Relaxed structures: P63/mmc Ru(10-11) on C2/c ZnSiO3(110)

5 cells of Ru(10-11) on 2 of ZnSiO3(110), with [11-2-3] along [001]; the film is strained by +4.9% and −1.4% in the plane and −1.1% along its normal. The learned potential PET-MAD placed the film on the substrate, for up to three pairs of terminations. DFT then relaxed up to 6 Å on each side of the interface, with the rest of the substrate held and the rest of the film rigid, and the same atoms of each slab alone.

The interface (O72Ru60Si24Zn24), relaxed in r2SCAN+rVV10:
180
Lattice="5.2836 0 0 1.7977 12.8521 0 0 0 44.8" pbc="T T F"
O 5.619 5.266 7.131
O 3.876 11.692 7.131
O 0.412 2.439 7.635
O 3.953 8.865 7.635
Zn 1.426 0.516 7.774
Zn 4.966 6.942 7.774
Si 5.714 4.017 8.105
Si 3.971 10.443 8.105
O 3.279 6.35 8.554
O 6.82 12.776 8.554
Zn 4.292 1.723 8.804
Zn 2.549 8.149 8.804
O 4.341 3.978 9.107
O 1.712 4.188 9.125
O 2.599 10.404 9.107
O 5.253 10.614 9.125
O 2.535 1.088 9.338
O 6.075 7.514 9.338
Si 3.084 5.01 9.417
Si 6.625 11.436 9.417
O 0.555 2.017 10.836
O 4.095 8.443 10.836
Si 2.087 1.399 10.858
Si 5.628 7.824 10.858
O 2.975 5.383 10.991
O 6.516 11.809 10.991
O 3.216 2.472 11.376
O 1.473 8.898 11.376
Zn 1.373 4.825 11.829
Zn 4.913 11.251 11.829
O 2.109 0.181 11.94
O 5.65 6.607 11.94
Si 4.729 2.445 11.989
Si 2.986 8.871 11.989
O 5.099 3.924 12.493
O 3.356 10.35 12.493
Zn 4.018 5.697 12.702
Zn 2.275 12.123 12.702
O 4.785 1.278 13.121
O 3.042 7.704 13.121
O 2.351 5.031 13.619
O 5.892 11.457 13.619
Zn 3.119 0.612 14.037
Zn 1.376 7.038 14.037
O 2.037 2.385 14.246
O 5.577 8.811 14.246
O 4.993 6.125 14.707
O 3.25 12.55 14.707
Si 2.346 3.879 14.774
Si 5.886 10.305 14.774
Zn 0.477 1.469 14.89
Zn 4.018 7.895 14.89
O 3.812 3.898 15.489
O 2.069 10.325 15.489
O 4.2 0.829 15.81
O 1.171 4.26 15.849
O 2.457 7.255 15.81
O 4.711 10.686 15.849
Si 4.987 4.975 15.865
Si 3.244 11.401 15.865
Si 3.892 1.363 17.3
O 2.425 2.078 17.317
Si 2.149 7.789 17.3
O 5.966 8.504 17.317
O 4.679 5.509 17.356
O 2.936 11.935 17.356
O 5.067 2.44 17.677
O 3.324 8.866 17.677
Zn 3.119 4.87 18.276
Zn 6.659 11.296 18.276
Si 1.25 2.46 18.392
Si 4.79 8.886 18.392
O 3.886 0.214 18.458
O 2.143 6.64 18.458
O 1.559 3.953 18.919
O 5.099 10.379 18.919
Zn 5.76 5.726 19.128
Zn 4.018 12.152 19.128
O 1.244 1.307 19.547
O 4.785 7.733 19.547
O 4.094 5.06 20.045
O 2.351 11.486 20.045
Zn 4.862 0.641 20.463
Zn 3.119 7.067 20.463
O 3.798 2.404 20.642
O 2.063 8.848 20.653
O 1.451 6.153 21.126
Si 4.04 3.903 21.192
Si 2.354 10.338 21.205
O 5.002 12.584 21.165
Zn 2.235 1.504 21.306
Zn 5.793 7.942 21.27
O 3.826 10.343 21.903
O 5.461 3.963 21.978
O 0.694 0.862 22.246
O 2.785 4.194 22.201
O 4.286 7.255 22.21
Si 1.38 5.014 22.289
O 6.45 10.698 22.275
Si 4.983 11.417 22.303
O 2.499 8.475 23.606
Si 0.318 1.362 23.726
O 4.091 1.986 23.669
Si 3.99 7.809 23.685
O 1.138 5.614 23.775
O 4.686 11.932 23.81
O 5.176 8.883 24.092
O 1.472 2.453 24.17
Si 3.005 2.658 24.671
Si 1.387 8.847 24.711
O 0.249 0.202 24.88
O 3.439 4.187 24.89
O 3.939 6.761 24.914
Zn 5.143 5.108 25.183
O 1.798 10.315 25.283
Zn 3.378 11.653 25.257
Zn 2.271 5.735 25.409
Zn 5.791 11.89 25.45
O 1.48 7.739 25.919
O 3.147 1.899 26.114
Ru 3.185 7.727 27.297
Ru 0.046 0.07 27.428
Ru 4.663 2.592 27.401
Ru 2.415 10.31 27.408
Ru 3.842 5.096 27.46
Ru 1.837 1.902 27.684
Ru 1.119 4.482 27.662
Ru 5.686 7.024 27.656
Ru 4.998 9.61 27.714
Ru 4.378 12.154 27.689
Ru 3.798 0.996 29.321
Ru 2.356 6.148 29.319
Ru 1.704 8.71 29.294
Ru 6.302 11.301 29.317
Ru 3.053 3.572 29.35
Ru 4.966 5.452 29.648
Ru 4.289 8.024 29.648
Ru 3.624 10.59 29.637
Ru 1.124 0.327 29.681
Ru 0.404 2.886 29.723
Ru 2.243 1.99 31.38
Ru 1.54 4.566 31.362
Ru 6.117 7.131 31.368
Ru 5.447 9.695 31.376
Ru 4.742 12.272 31.378
Ru 4.876 1.296 31.715
Ru 4.166 3.869 31.736
Ru 3.469 6.435 31.711
Ru 2.77 9.01 31.7
Ru 2.071 11.574 31.72
Ru 1.438 0.405 33.38
Ru 0.741 2.976 33.38
Ru 5.328 5.546 33.38
Ru 4.63 8.116 33.38
Ru 3.933 10.687 33.38
Ru 3.349 2.28 33.709
Ru 2.652 4.85 33.709
Ru 1.955 7.421 33.709
Ru 6.541 9.991 33.709
Ru 5.844 12.562 33.709
Ru 5.193 1.381 35.438
Ru 4.496 3.951 35.438
Ru 3.799 6.522 35.438
Ru 3.101 9.092 35.438
Ru 2.404 11.662 35.438
Ru 2.518 0.688 35.755
Ru 1.821 3.259 35.755
Ru 1.124 5.829 35.755
Ru 5.71 8.4 35.755
Ru 5.013 10.97 35.755
Ru 3.76 2.379 37.384
Ru 3.063 4.949 37.384
Ru 2.366 7.519 37.384
Ru 1.668 10.09 37.384
Ru 6.255 12.66 37.384
Ru 1.031 1.674 37.67
Ru 5.617 4.245 37.67
Ru 4.92 6.815 37.67
Ru 4.223 9.386 37.67
Ru 3.526 11.956 37.67

The strained slab of P63/mmc Ru(10-11) alone (Ru60), relaxed in r2SCAN+rVV10:
60
Lattice="5.2836 0 0 1.7977 12.8521 0 0 0 24" pbc="T T F"
Ru 5.28 0.004 6.882
Ru 4.582 2.574 6.882
Ru 3.885 5.144 6.883
Ru 3.188 7.715 6.882
Ru 2.491 10.285 6.883
Ru 1.852 1.865 7.169
Ru 1.155 4.435 7.169
Ru 5.741 7.005 7.169
Ru 5.044 9.576 7.169
Ru 4.346 12.146 7.169
Ru 3.775 0.982 8.773
Ru 3.077 3.553 8.773
Ru 2.38 6.123 8.773
Ru 1.683 8.694 8.773
Ru 6.269 11.264 8.773
Ru 1.101 0.285 9.104
Ru 0.404 2.855 9.104
Ru 4.99 5.426 9.104
Ru 4.293 7.996 9.104
Ru 3.596 10.566 9.104
Ru 2.237 1.958 10.833
Ru 1.54 4.528 10.833
Ru 6.127 7.099 10.833
Ru 5.429 9.669 10.833
Ru 4.732 12.239 10.833
Ru 4.858 1.264 11.171
Ru 4.161 3.834 11.171
Ru 3.463 6.405 11.171
Ru 2.766 8.975 11.171
Ru 2.069 11.545 11.171
Ru 1.437 0.377 12.833
Ru 0.74 2.948 12.833
Ru 5.326 5.518 12.833
Ru 4.629 8.089 12.833
Ru 3.932 10.659 12.833
Ru 3.348 2.252 13.162
Ru 2.651 4.823 13.162
Ru 1.954 7.393 13.162
Ru 6.54 9.963 13.162
Ru 5.843 12.534 13.162
Ru 5.192 1.353 14.891
Ru 4.495 3.923 14.891
Ru 3.797 6.494 14.891
Ru 3.1 9.064 14.891
Ru 2.403 11.635 14.891
Ru 2.517 0.661 15.208
Ru 1.82 3.231 15.208
Ru 1.123 5.801 15.208
Ru 5.709 8.372 15.208
Ru 5.012 10.942 15.208
Ru 3.759 2.351 16.837
Ru 3.061 4.921 16.837
Ru 2.364 7.492 16.837
Ru 1.667 10.062 16.837
Ru 6.254 12.632 16.837
Ru 1.029 1.646 17.123
Ru 5.616 4.217 17.123
Ru 4.919 6.787 17.123
Ru 4.222 9.358 17.123
Ru 3.524 11.928 17.123
